Relaxed surfaces of CuInMo2O8 (C2/c)

Miller indices refer to the conventional cell with roughly a = 9.6 Å, b = 11.6 Å, c = 5.0 Å, beta = 91.3°. A slab's termination, or an adsorbate's site, needn't be the most stable one. Unless it was free, the lattice is the bulk crystal's, which may come from another functional.

A (001) slab (4 Cu, 4 In, 8 Mo and 32 O atoms), relaxed in r2SCAN with the first 18 atoms held:
48
Lattice="7.518 0 0 -1.4489 7.3771 0 0 0 23.9094" pbc="T T F"
O 2.16 6.003 9.988
Mo 0.621 2.426 10.727
In 4.429 2.512 10.72
Cu -0.065 6.21 10.72
Mo 3.779 6.265 10.712
O 5.093 0.494 11.497
O 0.566 4.066 11.451
O 2.584 2.207 11.68
O 5.661 5.933 11.674
O 0.351 1.375 12.235
O 3.428 5.101 12.229
O 0.919 6.813 12.413
O 5.445 3.241 12.458
Mo 2.233 1.042 13.197
Cu 6.077 1.098 13.189
In 1.583 4.795 13.189
Mo 5.391 4.881 13.182
O 3.852 1.305 13.921
O 1.736 1.923 6.948
O 3.684 4.923 7.222
O 1.294 6.79 7.425
O 5.546 2.781 7.479
Mo 5.199 4.388 8.038
O -0.681 5.11 7.998
Mo 2.315 0.955 8.228
In 1.655 4.876 8.181
Cu 5.889 1.09 8.363
O 3.89 1.468 8.948
O 1.677 3.076 9.244
O 4.665 6.768 9.208
O 1.199 0.582 9.669
O 4.538 4.313 9.762
O 6.525 2.308 9.991
O -0.513 4.999 13.918
O 1.474 2.995 14.148
O 4.812 6.725 14.24
O 1.347 0.539 14.702
O 4.335 4.232 14.665
O 2.122 5.839 14.961
Cu 0.123 6.217 15.546
In 4.357 2.432 15.728
Mo 3.697 6.353 15.681
O 6.693 2.198 15.912
Mo 0.813 2.919 15.871
O 0.466 4.527 16.43
O 4.718 0.517 16.485
O 2.328 2.384 16.687
O 4.275 5.384 16.961

A (001) slab (4 Cu, 4 In, 8 Mo and 32 O atoms), relaxed in r2SCAN with the first 32 atoms held:
48
Lattice="7.518 0 0 -1.4489 7.3771 0 0 0 23.9094" pbc="T T F"
O 1.736 1.923 5.698
O 3.684 4.923 5.972
O 5.546 2.781 6.229
O 1.294 6.79 6.175
O -0.681 5.11 6.748
Mo 5.199 4.388 6.788
In 1.655 4.876 6.931
Mo 2.315 0.955 6.978
Cu 5.889 1.09 7.113
O 3.89 1.468 7.698
O 1.677 3.076 7.994
O 4.665 6.768 7.958
O 1.199 0.582 8.419
O 4.538 4.313 8.512
O 6.525 2.308 8.741
O 2.16 6.003 8.738
Mo 0.621 2.426 9.477
In 4.429 2.512 9.47
Cu -0.065 6.21 9.47
Mo 3.779 6.265 9.462
O 5.093 0.494 10.247
O 0.566 4.066 10.201
O 2.584 2.207 10.43
O 5.661 5.933 10.424
O 0.351 1.375 10.985
O 3.428 5.101 10.979
O 5.445 3.241 11.208
O 0.919 6.813 11.163
Mo 2.233 1.042 11.947
Cu 6.077 1.098 11.939
In 1.583 4.795 11.939
Mo 5.391 4.881 11.932
O 3.866 1.405 12.658
O -0.515 5.003 12.671
O 1.452 3.001 12.908
O 4.819 6.743 12.99
O 4.337 4.255 13.418
O 1.368 0.539 13.456
O 2.125 5.857 13.699
Cu 0.126 6.227 14.305
Mo 3.7 6.367 14.425
In 4.355 2.456 14.489
Mo 0.814 2.947 14.64
O 6.701 2.219 14.702
O 4.715 0.533 15.223
O 0.472 4.556 15.198
O 2.333 2.41 15.447
O 4.272 5.399 15.709

A (001) slab with H added as an adsorbate (4 Cu, 1 H, 4 In, 8 Mo and 32 O atoms, net moment 1 μB), relaxed in r2SCAN with the first 32 atoms held:
49
Lattice="7.518 0 0 -1.4489 7.3771 0 0 0 23.9094" pbc="T T F"
O 1.736 1.923 5.698
O 3.684 4.923 5.972
O 5.546 2.781 6.229
O 1.294 6.79 6.175
O -0.681 5.11 6.748
Mo 5.199 4.388 6.788
In 1.655 4.876 6.931
Mo 2.315 0.955 6.978
Cu 5.889 1.09 7.113
O 3.89 1.468 7.698
O 1.677 3.076 7.994
O 4.665 6.768 7.958
O 1.199 0.582 8.419
O 4.538 4.313 8.512
O 6.525 2.308 8.741
O 2.16 6.003 8.738
Mo 0.621 2.426 9.477
In 4.429 2.512 9.47
Cu -0.065 6.21 9.47
Mo 3.779 6.265 9.462
O 5.093 0.494 10.247
O 0.566 4.066 10.201
O 2.584 2.207 10.43
O 5.661 5.933 10.424
O 0.351 1.375 10.985
O 3.428 5.101 10.979
O 5.445 3.241 11.208
O 0.919 6.813 11.163
Mo 2.233 1.042 11.947
Cu 6.077 1.098 11.939
In 1.583 4.795 11.939
Mo 5.391 4.881 11.932
O -0.512 4.983 12.669
O 3.858 1.416 12.757
O 1.47 2.953 12.936
O 4.894 6.778 13.054
O 4.354 4.272 13.421
H 0.338 0.235 13.498
O 1.273 0.431 13.731
O 2.151 5.852 13.691
In 4.422 2.432 14.525
Cu 0.285 6.118 14.532
Mo 3.729 6.299 14.462
O 6.721 2.197 14.735
Mo 0.883 2.85 14.687
O 4.797 0.459 15.267
O 0.598 4.457 15.289
O 2.407 2.329 15.488
O 4.246 5.289 15.741

A (001) slab with H added as an adsorbate (4 Cu, 1 H, 4 In, 8 Mo and 32 O atoms, net moment 1 μB), relaxed in r2SCAN with the first 32 atoms held:
49
Lattice="7.518 0 0 -1.4489 7.3771 0 0 0 23.9094" pbc="T T F"
O 1.736 1.923 5.698
O 3.684 4.923 5.972
O 5.546 2.781 6.229
O 1.294 6.79 6.175
O -0.681 5.11 6.748
Mo 5.199 4.388 6.788
In 1.655 4.876 6.931
Mo 2.315 0.955 6.978
Cu 5.889 1.09 7.113
O 3.89 1.468 7.698
O 1.677 3.076 7.994
O 4.665 6.768 7.958
O 1.199 0.582 8.419
O 4.538 4.313 8.512
O 6.525 2.308 8.741
O 2.16 6.003 8.738
Mo 0.621 2.426 9.477
In 4.429 2.512 9.47
Cu -0.065 6.21 9.47
Mo 3.779 6.265 9.462
O 5.093 0.494 10.247
O 0.566 4.066 10.201
O 2.584 2.207 10.43
O 5.661 5.933 10.424
O 0.351 1.375 10.985
O 3.428 5.101 10.979
O 5.445 3.241 11.208
O 0.919 6.813 11.163
Mo 2.233 1.042 11.947
Cu 6.077 1.098 11.939
In 1.583 4.795 11.939
Mo 5.391 4.881 11.932
O -0.497 4.987 12.639
O 3.862 1.334 12.674
O 4.773 6.758 12.942
O 1.658 3.044 13.08
O 1.312 0.516 13.409
O 4.337 4.381 13.447
O 2.085 5.896 13.741
O 6.387 2.235 13.892
Cu -0.021 6.232 14.309
Mo 3.717 6.263 14.337
In 4.319 2.456 14.472
Mo 0.431 2.905 14.514
O 0.126 4.508 15.18
O 4.93 0.326 15.285
O 1.057 1.991 15.799
O 4.318 5.21 15.821
H 4.264 5.657 16.675

A (001) slab with H added as an adsorbate (4 Cu, 1 H, 4 In, 8 Mo and 32 O atoms, net moment 1 μB), relaxed in r2SCAN with the first 32 atoms held:
49
Lattice="7.518 0 0 -1.4489 7.3771 0 0 0 23.9094" pbc="T T F"
O 1.736 1.923 5.698
O 3.684 4.923 5.972
O 5.546 2.781 6.229
O 1.294 6.79 6.175
O -0.681 5.11 6.748
Mo 5.199 4.388 6.788
In 1.655 4.876 6.931
Mo 2.315 0.955 6.978
Cu 5.889 1.09 7.113
O 3.89 1.468 7.698
O 1.677 3.076 7.994
O 4.665 6.768 7.958
O 1.199 0.582 8.419
O 4.538 4.313 8.512
O 6.525 2.308 8.741
O 2.16 6.003 8.738
Mo 0.621 2.426 9.477
In 4.429 2.512 9.47
Cu -0.065 6.21 9.47
Mo 3.779 6.265 9.462
O 5.093 0.494 10.247
O 0.566 4.066 10.201
O 2.584 2.207 10.43
O 5.661 5.933 10.424
O 0.351 1.375 10.985
O 3.428 5.101 10.979
O 5.445 3.241 11.208
O 0.919 6.813 11.163
Mo 2.233 1.042 11.947
Cu 6.077 1.098 11.939
In 1.583 4.795 11.939
Mo 5.391 4.881 11.932
O 3.846 1.377 12.648
O -0.494 4.974 12.67
O 4.811 6.761 12.901
O 1.574 2.983 13.045
O 4.273 4.364 13.299
O 1.347 0.451 13.408
O 6.289 2.31 13.793
O 2.038 5.806 13.789
Cu 0.047 6.173 14.306
Mo 3.711 6.341 14.369
In 4.255 2.507 14.463
Mo 0.335 2.911 14.483
O 4.808 0.492 15.14
O 0.084 4.494 15.223
O 4.452 5.465 15.619
O 0.799 1.896 15.742
H 3.278 2.949 15.764

A (001) slab (4 Cu, 4 In, 8 Mo and 32 O atoms), relaxed in r2SCAN with the first 32 atoms held:
48
Lattice="7.518 0 0 -1.4489 7.3771 0 0 0 23.9094" pbc="T T F"
O 1.736 1.923 5.698
O 3.684 4.923 5.972
O 5.546 2.781 6.229
O 1.294 6.79 6.175
O -0.681 5.11 6.748
Mo 5.199 4.388 6.788
In 1.655 4.876 6.931
Mo 2.315 0.955 6.978
Cu 5.889 1.09 7.113
O 3.89 1.468 7.698
O 1.677 3.076 7.994
O 4.665 6.768 7.958
O 1.199 0.582 8.419
O 4.538 4.313 8.512
O 6.525 2.308 8.741
O 2.16 6.003 8.738
Mo 0.621 2.426 9.477
In 4.429 2.512 9.47
Cu -0.065 6.21 9.47
Mo 3.779 6.265 9.462
O 5.093 0.494 10.247
O 0.566 4.066 10.201
O 2.584 2.207 10.43
O 5.661 5.933 10.424
O 0.351 1.375 10.985
O 3.428 5.101 10.979
O 5.445 3.241 11.208
O 0.919 6.813 11.163
Mo 2.233 1.042 11.947
Cu 6.077 1.098 11.939
In 1.583 4.795 11.939
Mo 5.391 4.881 11.932
O 3.915 1.322 12.582
O -0.503 4.96 12.652
O 1.695 3.029 13.031
O 4.78 6.731 12.994
O 1.366 0.513 13.432
O 4.315 4.31 13.44
O 2.068 5.854 13.747
O 6.551 2.186 14.107
In 4.469 2.461 14.258
Cu 0.036 6.228 14.332
Mo 3.624 6.452 14.423
Mo 0.618 2.934 14.573
O 4.589 0.643 15.21
O 0.236 4.517 15.215
O 4.196 5.535 15.732
O 1.532 2.127 15.761
